Relaxed structures: P63/mmc Nb2GaC(0001) on P63mc GaN(0001)A

4 cells of Nb2GaC(0001) on 4 of GaN(0001)A, with [2-1-10] along [11-20]; the film is strained by +1.8% and +1.8% in the plane and −1.7% along its normal. The learned potential PET-MAD placed the film on the substrate, for up to three pairs of terminations. DFT then relaxed up to 6 Å on each side of the interface, with the rest of the substrate held and the rest of the film rigid, and the same atoms of each slab alone.

The interface (8 C, 44 Ga, 36 N and 16 Nb atoms), relaxed in r2SCAN+rVV10:
104
Lattice="6.3647 0 0 -3.1824 5.512 0 0 0 48" pbc="T T F"
N 1.593 0.886 6.5
N -0.026 3.689 6.502
N 3.21 3.69 6.5
Ga -1.589 4.594 7.045
Ga 0.217 1.96 7.108
Ga 2.969 1.961 7.106
Ga 1.592 4.343 7.107
N -0.011 1.831 9.041
N 3.195 1.831 9.04
N 1.592 4.606 9.04
N -1.59 4.594 9.064
Ga 1.593 0.893 9.675
Ga 4.774 0.918 9.673
Ga -0.022 3.688 9.674
Ga 3.207 3.688 9.675
N 1.591 0.919 11.623
N 4.774 0.919 11.623
N 0 3.675 11.623
N 3.182 3.675 11.623
Ga 0 1.837 12.262
Ga 3.182 1.837 12.262
Ga -1.591 4.593 12.262
Ga 1.591 4.593 12.262
N 0 1.837 14.215
N 3.182 1.837 14.215
N -1.591 4.593 14.215
N 1.591 4.593 14.215
Ga 1.591 0.919 14.854
Ga 4.774 0.919 14.854
Ga 0 3.675 14.854
Ga 3.182 3.675 14.854
N 1.591 0.919 16.806
N 4.774 0.919 16.806
N 0 3.675 16.806
N 3.182 3.675 16.806
Ga 0 1.837 17.445
Ga 3.182 1.837 17.445
Ga -1.591 4.593 17.445
Ga 1.591 4.593 17.445
N 0 1.837 19.398
N 3.182 1.837 19.398
N -1.591 4.593 19.398
N 1.591 4.593 19.398
Ga 1.591 0.919 20.037
Ga 4.774 0.919 20.037
Ga 0 3.675 20.037
Ga 3.182 3.675 20.037
N 1.591 0.919 21.989
N 4.774 0.919 21.989
N 0 3.675 21.989
N 3.182 3.675 21.989
Ga 0 1.837 22.628
Ga 3.182 1.837 22.628
Ga -1.591 4.593 22.628
Ga 1.591 4.593 22.628
N 0.001 1.835 24.599
N 3.182 1.851 24.576
N -1.605 4.585 24.576
N 1.603 4.585 24.575
Ga 1.616 0.903 25.197
Ga 4.749 0.903 25.194
Ga -0.001 3.701 25.194
Ga 3.181 3.674 25.261
N 1.63 0.893 27.14
N 4.737 0.895 27.134
N -0.001 3.714 27.135
N 3.18 3.673 27.256
Ga 0 1.834 27.525
Ga 3.185 1.812 27.936
Ga -1.571 4.599 27.936
Ga 1.569 4.603 27.931
N -0.007 1.836 29.394
Nb 1.544 0.941 30.425
Nb 4.798 0.937 30.419
Nb -0.008 3.636 30.42
Nb 3.173 3.675 30.407
C 1.595 2.758 31.611
C 4.753 2.763 31.61
C -0.007 5.511 31.627
C 3.178 5.5 31.611
Nb -0.008 1.837 32.799
Nb 3.176 1.836 32.788
Nb -1.599 4.592 32.787
Nb 1.589 4.589 32.786
Ga 1.585 0.918 34.932
Ga 4.767 0.918 34.932
Ga -0.007 3.674 34.932
Ga 3.176 3.674 34.932
Nb -0.01 1.837 37.062
Nb 3.173 1.837 37.062
Nb -1.601 4.593 37.062
Nb 1.582 4.593 37.062
C 1.581 2.755 38.259
C 4.763 2.755 38.259
C -0.011 5.511 38.259
C 3.172 5.511 38.259
Nb 1.582 0.918 39.46
Nb 4.764 0.918 39.46
Nb -0.009 3.674 39.46
Nb 3.173 3.674 39.46
Ga -0.004 1.832 41.539
Ga 3.178 1.832 41.539
Ga -1.595 4.588 41.539
Ga 1.587 4.588 41.539

The slab of P63mc GaN(0001)A alone (36 Ga and 36 N atoms), relaxed in r2SCAN+rVV10:
72
Lattice="6.3647 0 0 -3.1824 5.512 0 0 0 35.84" pbc="T T F"
N 1.593 0.886 6.64
N -0.026 3.689 6.642
N 3.21 3.69 6.64
Ga 0.217 1.96 7.247
Ga 2.969 1.961 7.246
Ga 1.592 4.343 7.247
Ga -1.589 4.594 7.185
N -0.011 1.831 9.18
N 3.195 1.831 9.179
N -1.59 4.594 9.204
N 1.592 4.606 9.179
Ga 1.593 0.893 9.815
Ga 4.774 0.918 9.813
Ga -0.022 3.688 9.814
Ga 3.207 3.688 9.814
N 1.591 0.919 11.763
N 4.774 0.919 11.763
N 0 3.675 11.763
N 3.182 3.675 11.763
Ga 0 1.837 12.402
Ga 3.182 1.837 12.402
Ga -1.591 4.593 12.402
Ga 1.591 4.593 12.402
N 0 1.837 14.354
N 3.182 1.837 14.354
N -1.591 4.593 14.354
N 1.591 4.593 14.354
Ga 1.591 0.919 14.993
Ga 4.774 0.919 14.993
Ga 0 3.675 14.993
Ga 3.182 3.675 14.993
N 1.591 0.919 16.946
N 4.774 0.919 16.946
N 0 3.675 16.946
N 3.182 3.675 16.946
Ga 0 1.837 17.585
Ga 3.182 1.837 17.585
Ga -1.591 4.593 17.585
Ga 1.591 4.593 17.585
N 0 1.837 19.537
N 3.182 1.837 19.537
N -1.591 4.593 19.537
N 1.591 4.593 19.537
Ga 1.591 0.919 20.176
Ga 4.774 0.919 20.176
Ga 0 3.675 20.176
Ga 3.182 3.675 20.176
N 1.591 0.919 22.128
N 4.774 0.919 22.128
N 0 3.675 22.128
N 3.182 3.675 22.128
Ga 0 1.837 22.767
Ga 3.182 1.837 22.767
Ga -1.591 4.593 22.767
Ga 1.591 4.593 22.767
N 3.182 1.837 24.688
N -0.001 1.872 24.731
N -1.562 4.575 24.731
N 1.56 4.576 24.731
Ga 1.575 0.909 25.295
Ga 4.788 0.909 25.295
Ga 3.182 3.692 25.295
Ga -0.001 3.674 25.543
N 1.609 0.929 27.219
N 4.752 0.929 27.219
N 3.181 3.651 27.219
Ga 3.181 1.836 27.496
N -0.001 3.673 27.684
Ga -0.002 1.638 28.111
Ga -1.764 4.691 28.111
Ga 1.76 4.691 28.111
N 3.18 5.511 29.22

The strained slab of P63/mmc Nb2GaC(0001) alone (8 C, 8 Ga and 16 Nb atoms), relaxed in r2SCAN+rVV10:
32
Lattice="6.3647 0 0 -3.1824 5.512 0 0 0 25.6" pbc="T T F"
Nb 1.584 0.912 7.247
Nb 4.766 0.912 7.247
Nb -0.007 3.668 7.247
Nb 3.175 3.668 7.247
C 1.581 2.751 8.365
C 4.763 2.751 8.365
C -0.01 5.507 8.365
C 3.172 5.507 8.365
Nb -0.013 1.834 9.585
Nb 3.169 1.834 9.585
Nb -1.604 4.59 9.585
Nb 1.578 4.59 9.585
Ga 1.586 0.911 11.725
Ga 4.768 0.911 11.725
Ga -0.005 3.667 11.725
Ga 3.177 3.667 11.725
Nb -0.008 1.83 13.855
Nb 3.174 1.83 13.855
Nb -1.6 4.586 13.855
Nb 1.583 4.586 13.855
C 1.582 2.749 15.052
C 4.764 2.749 15.052
C -0.009 5.505 15.052
C 3.173 5.505 15.052
Nb 1.583 0.911 16.253
Nb 4.765 0.911 16.253
Nb -0.008 3.667 16.253
Nb 3.174 3.667 16.253
Ga -0.003 1.826 18.332
Ga 3.18 1.826 18.332
Ga -1.594 4.582 18.332
Ga 1.589 4.582 18.332

The interface (8 C, 44 Ga, 36 N and 16 Nb atoms), relaxed in r2SCAN+rVV10:
104
Lattice="6.3647 0 0 -3.1824 5.512 0 0 0 50.4" pbc="T T F"
Ga 3.207 3.675 7.147
N 3.183 3.672 9.079
N 1.587 0.918 9.226
N 4.774 0.918 9.226
N -0.002 3.671 9.227
Ga -0.001 1.836 9.62
Ga 3.182 1.805 9.671
Ga -1.565 4.608 9.673
Ga 1.565 4.607 9.669
N 0.001 1.837 11.684
N 3.183 1.847 11.68
N -1.599 4.588 11.68
N 1.6 4.588 11.679
Ga 1.589 0.92 12.252
Ga 4.778 0.92 12.252
Ga 0.001 3.671 12.252
Ga 3.183 3.675 12.276
N 1.591 0.919 14.236
N 4.774 0.919 14.236
N 0 3.675 14.236
N 3.182 3.675 14.236
Ga 0 1.837 14.875
Ga 3.182 1.837 14.875
Ga -1.591 4.593 14.875
Ga 1.591 4.593 14.875
N 0 1.837 16.827
N 3.182 1.837 16.827
N -1.591 4.593 16.827
N 1.591 4.593 16.827
Ga 1.591 0.919 17.466
Ga 4.774 0.919 17.466
Ga 0 3.675 17.466
Ga 3.182 3.675 17.466
N 1.591 0.919 19.419
N 4.774 0.919 19.419
N 0 3.675 19.419
N 3.182 3.675 19.419
Ga 0 1.837 20.058
Ga 3.182 1.837 20.058
Ga -1.591 4.593 20.058
Ga 1.591 4.593 20.058
N 0 1.837 22.01
N 3.182 1.837 22.01
N -1.591 4.593 22.01
N 1.591 4.593 22.01
Ga 1.591 0.919 22.649
Ga 4.774 0.919 22.649
Ga 0 3.675 22.649
Ga 3.182 3.675 22.649
N 1.591 0.919 24.601
N 4.774 0.919 24.601
N 0 3.675 24.601
N 3.182 3.675 24.601
Ga 0 1.837 25.24
Ga 3.182 1.837 25.24
Ga -1.591 4.593 25.24
Ga 1.591 4.593 25.24
N -0.02 1.848 27.204
N 3.199 1.847 27.204
N -1.593 4.572 27.204
N 1.589 4.593 27.19
Ga 1.59 0.918 27.692
Ga 4.772 0.881 27.873
Ga 0.03 3.693 27.873
Ga 3.149 3.692 27.872
N 1.589 0.917 29.643
N 4.77 0.888 29.829
N 0.022 3.689 29.829
N 3.153 3.689 29.826
Ga 0.004 1.832 30.172
Ga 3.173 1.834 30.173
Ga -1.596 4.599 30.173
Nb 4.772 0.858 32.105
Nb 0.049 3.703 32.105
Nb 3.123 3.706 32.107
Nb 1.588 0.918 32.199
C 4.768 2.757 33.24
C 1.586 2.78 33.352
C 0.022 5.497 33.35
C 3.157 5.501 33.352
Nb -0.01 1.841 34.493
Nb 3.184 1.839 34.494
Nb -1.594 4.587 34.494
Nb 1.589 4.592 34.533
Ga 1.586 0.919 36.645
Ga 4.769 0.919 36.645
Ga -0.005 3.675 36.645
Ga 3.178 3.675 36.645
Nb -0.008 1.838 38.776
Nb 3.175 1.838 38.776
Nb -1.599 4.594 38.776
Nb 1.584 4.594 38.776
C 3.174 0 39.973
C 6.356 0 39.973
C 1.583 2.756 39.973
C 4.765 2.756 39.973
Nb 1.584 0.919 41.174
Nb 4.766 0.919 41.174
Nb -0.008 3.675 41.174
Nb 3.175 3.675 41.174
Ga -0.002 1.833 43.253
Ga 3.18 1.833 43.253
Ga -1.593 4.589 43.253
Ga 1.589 4.589 43.253
